Relaxed surfaces of Al2MnGeN4 (Pmn21)

Miller indices refer to the conventional cell with roughly a = 6.5 Å, b = 5.4 Å, c = 5.1 Å. A slab's termination, or an adsorbate's site, needn't be the most stable one. Unless it was free, the lattice is the bulk crystal's, which may come from another functional.

A (010) slab (16 Al, 8 Ge, 8 Mn and 32 N atoms), relaxed in r2SCAN:
64
Lattice="8.2058 0 0 1.7946 8.0049 0 0 0 23.448" pbc="T T F"
Ge 6.569 2.04 7.185
Ge 3.364 6.043 7.185
Mn 4.065 0.028 7.333
N 2.928 1.459 7.33
Mn 9.065 4.03 7.333
N 7.928 5.461 7.33
N 5.448 3.44 7.506
N 2.242 7.442 7.505
N 5.832 0.528 8.11
Al 1.279 0.97 8.096
N 8.21 2.442 8.109
Al 3.772 2.962 8.099
N 2.626 4.531 8.11
Al 6.28 4.972 8.096
N 5.004 6.444 8.109
Al 8.772 6.964 8.099
N 1.748 0.578 9.909
Al 5.338 1.031 9.912
N 4.058 2.421 9.911
Al 7.83 3.032 9.915
N 6.748 4.58 9.909
Al 2.132 5.034 9.912
N 9.058 6.424 9.911
Al 4.624 7.035 9.915
N 1.314 3.487 10.629
N 6.315 7.49 10.629
Mn 8.195 0.012 10.82
N 6.873 1.671 10.836
Ge 2.481 2.028 10.785
Mn 4.99 4.015 10.82
N 3.667 5.674 10.836
Ge 7.481 6.031 10.785
Mn 4.093 0.012 12.628
N 2.77 1.671 12.612
Mn 9.093 4.015 12.628
N 7.77 5.674 12.612
Ge 6.584 2.028 12.663
Ge 3.378 6.031 12.663
N 5.417 3.487 12.819
N 2.212 7.49 12.819
N 5.851 0.578 13.539
Al 1.235 1.031 13.536
N 8.161 2.421 13.538
Al 3.727 3.032 13.533
N 2.645 4.58 13.539
Al 6.235 5.034 13.536
N 4.955 6.424 13.537
Al 8.727 7.035 13.533
N 1.729 0.528 15.338
N 4.107 2.442 15.339
Al 7.875 2.962 15.349
N 6.729 4.531 15.338
N 9.107 6.444 15.339
Al 4.669 6.964 15.349
Al 5.382 0.97 15.352
Al 2.177 4.972 15.352
N 1.345 3.44 15.943
N 6.345 7.442 15.943
Mn 8.168 0.028 16.115
N 7.031 1.459 16.118
Mn 4.962 4.03 16.115
N 3.825 5.461 16.118
Ge 2.466 2.04 16.263
Ge 7.466 6.043 16.263

A (210) slab (32 Al, 16 Ge, 16 Mn and 64 N atoms), relaxed in r2SCAN:
128
Lattice="10.2559 0 0 5.1297 12.6216 0 0 0 23.6631" pbc="T T F"
Ge 5.17 7.056 6.96
Ge 10.298 7.056 6.96
Mn 5.063 0.797 7.262
Mn 10.191 0.797 7.262
N 3.227 4.008 7.346
N 8.355 4.008 7.346
N 3.084 0.796 7.382
N 8.212 0.796 7.382
N 8.393 10.249 7.388
N 13.521 10.249 7.388
N 3.338 7.062 7.535
N 8.466 7.062 7.535
Al 5.011 4.044 7.591
Al 10.139 4.044 7.591
Al 5.047 10.212 7.566
Al 10.175 10.212 7.566
N 5.837 8.632 7.938
N 10.965 8.632 7.938
Al 2.563 2.412 8.123
Al 7.691 2.412 8.123
Al 7.694 8.683 8.127
Al 12.822 8.683 8.127
Ge 7.733 11.822 8.119
Ge 12.86 11.822 8.119
N 5.787 2.494 8.217
N 10.915 2.494 8.217
Mn 2.635 5.572 8.155
N 5.746 5.58 8.233
Mn 7.763 5.572 8.155
N 10.874 5.58 8.233
N 5.841 11.73 8.229
N 10.969 11.73 8.229
N 3.232 2.559 9.938
N 8.36 2.559 9.938
Mn 5.141 8.68 9.946
Mn 10.269 8.68 9.946
N 8.369 11.74 9.902
N 13.496 11.74 9.902
Ge 5.089 2.441 9.994
Ge 10.217 2.441 9.994
Al 5.144 5.586 10.028
Al 10.272 5.586 10.028
N 8.134 8.683 10.029
N 13.262 8.683 10.029
Al 5.116 11.88 10.007
Al 10.244 11.88 10.007
N 3.224 5.593 10.088
N 8.352 5.593 10.088
N 5.784 3.972 10.783
N 10.912 3.972 10.783
Mn 2.576 0.819 10.891
Mn 7.704 0.819 10.891
N 0.446 0.881 10.891
N 5.574 0.881 10.891
Al 2.544 3.994 10.913
Al 7.672 3.994 10.913
Ge 7.679 7.136 10.939
Ge 12.807 7.136 10.939
Al 7.687 10.31 10.889
Al 12.815 10.31 10.889
N 5.816 7.016 11.023
N 10.944 7.016 11.023
N 5.797 10.421 10.989
N 10.925 10.421 10.989
N 8.38 10.479 12.641
N 13.508 10.479 12.641
N 3.236 7.064 12.665
N 8.364 7.064 12.665
Ge 5.118 10.364 12.717
Ge 10.246 10.364 12.717
Al 5.112 0.874 12.754
Al 10.24 0.874 12.754
N 3.01 3.991 12.774
Mn 5.14 4.048 12.785
N 8.138 3.991 12.774
Mn 10.268 4.048 12.785
Al 5.127 7.187 12.772
Al 10.255 7.187 12.772
N 3.224 0.9 12.89
N 8.352 0.9 12.89
N 5.574 8.816 13.635
N 10.702 8.816 13.635
N 5.789 11.898 13.564
Al 7.699 11.909 13.635
N 10.916 11.898 13.564
Al 12.827 11.909 13.635
N 5.798 2.309 13.737
N 10.926 2.309 13.737
Ge 2.527 2.43 13.676
Ge 7.655 2.43 13.676
Al 2.55 5.611 13.654
Al 7.678 5.611 13.654
Mn 7.708 8.803 13.687
Mn 12.836 8.803 13.687
N 5.804 5.758 13.761
N 10.932 5.758 13.761
N 3.271 5.77 15.432
N 8.399 5.77 15.432
N 8.286 11.918 15.443
N 13.414 11.918 15.443
N 3.225 2.383 15.451
N 8.353 2.383 15.451
Ge 5.162 5.679 15.543
Ge 10.29 5.679 15.543
Al 5.123 8.819 15.534
Al 10.251 8.819 15.534
Mn 5.183 11.946 15.534
Mn 10.311 11.946 15.534
Al 5.128 2.465 15.558
Al 10.256 2.465 15.558
N 8.385 8.866 15.698
N 13.513 8.866 15.698
Al 2.435 0.844 16.09
Al 7.563 0.844 16.09
Al 7.597 7.285 16.088
Al 12.725 7.285 16.088
N 5.876 10.43 16.152
N 11.004 10.43 16.152
N 5.645 4.09 16.285
N 10.772 4.09 16.285
N 5.818 7.253 16.274
N 10.946 7.253 16.274
N 0.662 0.89 16.366
N 5.79 0.89 16.366
Mn 2.495 4.079 16.404
Mn 7.623 4.079 16.404
Ge 7.703 10.431 16.65
Ge 12.831 10.431 16.65

A (001) slab (16 Al, 8 Ge, 8 Mn and 32 N atoms), relaxed in r2SCAN with the first 32 atoms held:
64
Lattice="8.4019 0 0 -1.3629 8.2906 0 0 0 22.6697" pbc="T T F"
Al 2.396 0.344 9.709
Ge 5.339 1.341 9.704
Al -0.049 2.42 9.71
Mn 2.929 3.449 9.728
Al 5.915 4.49 9.709
Ge 0.456 5.486 9.704
Al 3.47 6.565 9.71
Mn 6.448 7.594 9.728
N 6.513 2.724 10.161
N 1.631 6.869 10.161
N 0.705 0.83 10.402
N 3.634 1.596 10.388
N 0.987 3.845 10.387
N 4.224 4.975 10.402
N 7.153 5.742 10.388
N 4.506 7.99 10.387
Ge 0.622 0.732 12.268
Al 3.565 1.728 12.274
Mn 6.553 2.768 12.292
Al 1.128 3.797 12.273
Ge 4.141 4.877 12.268
Al 7.085 5.873 12.274
Mn 1.67 6.913 12.292
Al 4.647 7.943 12.273
N 2.967 3.494 12.725
N 6.487 7.639 12.725
N 2.327 0.475 12.951
N 5.257 1.242 12.966
N 0.093 2.373 12.952
N 5.847 4.62 12.951
N 0.374 5.388 12.966
N 3.613 6.518 12.952
Ge 0.629 0.769 6.748
Ge 4.184 4.914 6.752
Al 4.589 7.913 7.194
Al 3.525 1.702 7.344
Mn 1.784 7.02 7.265
Mn 6.568 2.786 7.357
N 2.977 3.463 7.514
Al 1.181 3.767 7.487
Al 7.033 5.939 7.494
N 6.437 7.659 7.52
N 0.401 5.429 7.747
N 2.281 0.454 7.812
N 5.258 1.26 7.816
N 0.078 2.376 7.805
N 5.854 4.607 7.805
N 3.613 6.469 7.826
Mn 2.906 3.421 14.805
Mn 6.465 7.615 14.773
Al 2.41 0.322 14.855
Ge 5.403 1.397 14.852
Al -0.071 2.43 14.857
Al 5.851 4.464 14.865
Ge 0.504 5.558 14.853
Al 3.456 6.497 14.864
N 0.508 0.599 15.207
N 3.622 1.742 15.248
N 6.553 2.773 15.198
N 1.132 3.856 15.249
N 4.036 4.751 15.247
N 7.046 5.982 15.207
N 1.674 6.915 15.202
N 4.76 7.924 15.211

A (110) slab (24 Al, 12 Ge, 12 Mn and 48 N atoms), relaxed in r2SCAN:
96
Lattice="8.4019 0 0 -0.0022 10.2559 0 0 0 26.0358" pbc="T T F"
Mn 5.534 0.039 7.122
Mn 5.533 5.167 7.122
N 5.472 2.023 7.245
N 5.47 7.151 7.245
N 7.334 4.432 7.549
N 7.333 9.56 7.549
Al 7.077 2.675 7.728
Al 7.076 7.802 7.728
N 2.557 1.872 8.308
N 2.556 7 8.308
Al 2.6 0.097 8.515
Ge 4.257 2.526 8.507
Al 2.599 5.225 8.515
Ge 4.255 7.654 8.507
N 4.223 4.41 8.643
N 4.222 9.538 8.643
Ge 7.935 0.002 9.106
N 8.051 1.864 9.069
Ge 7.934 5.13 9.106
N 8.05 6.992 9.069
N 1.24 4.442 9.429
N 1.239 9.57 9.429
Al 1.333 2.56 9.514
Al 1.331 7.688 9.514
N 4.793 1.88 10.21
N 4.792 7.008 10.21
Al 4.98 5.124 10.265
Al 4.979 10.252 10.265
Mn 6.732 2.539 10.624
N 6.805 4.677 10.565
Mn 6.73 7.667 10.624
N 6.804 9.805 10.565
N 1.906 2.113 11.321
Mn 1.942 5.11 11.323
N 1.905 7.241 11.321
Mn 1.941 10.238 11.323
Al 3.753 2.556 11.613
Al 3.752 7.684 11.613
N 3.896 4.448 11.668
N 3.895 9.576 11.668
Al 7.378 0 12.325
Al 7.377 5.128 12.325
N 7.44 1.886 12.466
N 7.439 7.014 12.466
Ge 0.744 2.567 12.717
Ge 0.743 7.695 12.717
N 0.665 4.434 12.821
N 0.664 9.562 12.821
N 4.502 1.87 13.214
N 4.501 6.998 13.214
Ge 4.423 0.002 13.319
Ge 4.422 5.13 13.319
N 6.129 4.45 13.57
N 6.128 9.578 13.57
Al 6.191 2.563 13.711
Al 6.19 7.691 13.711
N 1.272 1.885 14.368
Al 1.413 5.121 14.422
N 1.271 7.013 14.368
Al 1.412 10.248 14.422
Mn 3.227 2.544 14.713
N 3.26 4.676 14.715
Mn 3.225 7.672 14.713
N 3.259 9.804 14.715
Mn 6.838 5.103 15.412
Mn 6.837 10.231 15.412
N 6.763 2.113 15.471
N 6.762 7.24 15.471
Al 0.186 2.559 15.771
N 0.375 4.443 15.825
Al 0.185 7.687 15.771
N 0.374 9.571 15.825
Al 3.833 5.123 16.522
Al 3.832 10.251 16.522
N 3.926 1.877 16.607
N 3.925 7.005 16.607
Ge 5.633 2.566 16.931
Ge 5.632 7.693 16.931
N 5.517 4.428 16.967
N 5.516 9.556 16.967
N 0.943 1.846 17.393
N 0.942 6.973 17.393
Al 2.567 2.66 17.522
Ge 0.909 5.09 17.528
Al 2.566 7.788 17.522
Ge 0.908 10.218 17.528
N 2.608 4.435 17.728
N 2.607 9.563 17.728
Al 6.491 0.112 18.307
Al 6.49 5.24 18.307
N 6.231 1.868 18.489
N 6.23 6.996 18.489
N 8.096 4.587 18.79
N 8.095 9.715 18.79
Mn 8.033 2.604 18.913
Mn 8.032 7.732 18.913

A (120) slab (40 Al, 20 Ge, 20 Mn and 80 N atoms), relaxed in r2SCAN:
160
Lattice="10.2559 0 0 5.1315 13.9161 0 0 0 26.2766" pbc="T T F"
Ge 7.679 13.539 7.072
Ge 12.807 13.539 7.072
N 5.866 13.523 7.32
N 10.994 13.523 7.32
N 8.385 11.861 7.396
N 13.513 11.861 7.396
Al 5.036 11.955 7.553
Al 10.164 11.955 7.553
N 5.808 8.083 7.764
N 10.935 8.083 7.764
Mn 5.099 6.231 7.926
Mn 10.227 6.231 7.926
N 3.113 6.251 8.045
N 8.241 6.251 8.045
Al 7.573 7.929 7.995
Al 12.701 7.929 7.995
Mn 2.536 2.569 8.442
N 5.815 2.601 8.449
Mn 7.664 2.569 8.442
N 10.943 2.601 8.449
N 3.234 0.736 8.511
N 8.362 0.736 8.511
Al 5.182 0.84 8.523
Al 10.309 0.84 8.523
N 5.798 10.878 8.823
N 10.926 10.878 8.823
Al 7.677 11.019 8.885
Al 12.805 11.019 8.885
N 8.377 9.271 8.971
N 13.505 9.271 8.971
Ge 5.114 9.159 9.05
Ge 10.242 9.159 9.05
Ge 2.579 5.525 9.634
Ge 7.707 5.525 9.634
Al 5.179 3.706 9.824
Al 10.307 3.706 9.824
N 5.834 5.467 9.769
N 10.962 5.467 9.769
N 3.24 3.786 9.87
N 8.368 3.786 9.87
Al 2.55 0.054 10.192
Al 7.677 0.054 10.192
N 0.656 0.182 10.228
N 5.784 0.182 10.228
Mn 5.141 12.13 10.421
N 8.132 12.118 10.433
Mn 10.269 12.13 10.421
N 13.26 12.118 10.433
N 5.563 8.517 10.788
N 10.691 8.517 10.788
Mn 7.704 8.48 10.861
Mn 12.832 8.48 10.861
N 3.243 6.5 11.081
N 8.371 6.5 11.081
Al 5.13 6.67 11.064
Al 10.258 6.67 11.064
N 5.794 2.911 11.427
N 10.922 2.911 11.427
N 3.246 1.244 11.493
N 8.374 1.244 11.493
Al 2.556 3.002 11.492
Al 7.684 3.002 11.492
Ge 5.115 1.195 11.628
Ge 10.243 1.195 11.628
Ge 7.679 11.414 12.118
Ge 12.807 11.414 12.118
N 5.812 11.362 12.244
N 10.94 11.362 12.244
Al 5.118 9.6 12.292
Al 10.246 9.6 12.292
N 8.356 9.709 12.401
N 13.484 9.709 12.401
Al 2.557 5.955 12.736
Al 7.685 5.955 12.736
N 5.801 6.109 12.743
N 10.929 6.109 12.743
N 3.006 4.11 12.978
Mn 5.132 4.145 12.952
N 8.134 4.11 12.978
Mn 10.26 4.145 12.952
N 0.443 0.485 13.301
Mn 2.569 0.451 13.324
N 5.571 0.485 13.301
Mn 7.697 0.451 13.324
N 8.365 12.402 13.533
N 13.493 12.402 13.533
Al 5.122 12.557 13.541
Al 10.25 12.557 13.541
N 5.792 8.804 13.875
N 10.92 8.804 13.875
N 3.248 7.152 14.028
N 8.376 7.152 14.028
Al 7.682 8.913 13.984
Al 12.81 8.913 13.984
Ge 5.114 7.098 14.156
Ge 10.242 7.098 14.156
Ge 2.55 3.401 14.651
Ge 7.678 3.401 14.651
Al 5.119 1.593 14.787
Al 10.247 1.593 14.787
N 5.809 3.351 14.785
N 10.936 3.351 14.785
N 3.229 1.685 14.85
N 8.357 1.685 14.85
Al 7.695 11.839 15.213
Al 12.823 11.839 15.213
N 5.808 12.013 15.195
N 10.936 12.013 15.195
Mn 5.142 10.032 15.418
Mn 10.27 10.032 15.418
N 8.129 9.993 15.49
N 13.257 9.993 15.49
Mn 2.574 6.386 15.848
N 5.565 6.392 15.842
Mn 7.702 6.386 15.848
N 10.693 6.392 15.842
N 3.218 4.417 16.05
N 8.346 4.417 16.05
Al 5.112 4.543 16.085
Al 10.24 4.543 16.085
N 0.673 0.809 16.412
N 5.801 0.809 16.412
Al 2.614 0.886 16.451
Al 7.742 0.886 16.451
N 8.397 13.043 16.508
N 13.525 13.043 16.508
Ge 5.142 12.983 16.646
Ge 10.27 12.983 16.646
Ge 7.681 9.347 17.229
Ge 12.809 9.347 17.229
N 5.815 9.237 17.305
N 10.943 9.237 17.305
Al 5.114 7.489 17.39
Al 10.242 7.489 17.39
N 3.235 7.626 17.452
N 8.363 7.626 17.452
N 3.258 1.997 17.82
Mn 5.098 2.024 17.835
N 8.386 1.997 17.82
Mn 10.226 2.024 17.835
Al 2.62 3.757 17.754
Al 7.748 3.757 17.754
N 5.796 3.854 17.767
N 10.924 3.854 17.767
N 5.674 12.259 18.233
N 10.801 12.259 18.233
Al 5.01 10.578 18.283
Al 10.138 10.578 18.283
Mn 7.666 12.266 18.351
Mn 12.793 12.266 18.351
N 8.376 10.412 18.52
N 13.504 10.412 18.52
Al 2.474 6.553 18.725
Al 7.602 6.553 18.725
N 5.823 6.643 18.877
N 10.951 6.643 18.877
N 3.3 4.983 18.965
N 8.427 4.983 18.965
Ge 5.114 4.968 19.209
Ge 10.242 4.968 19.209
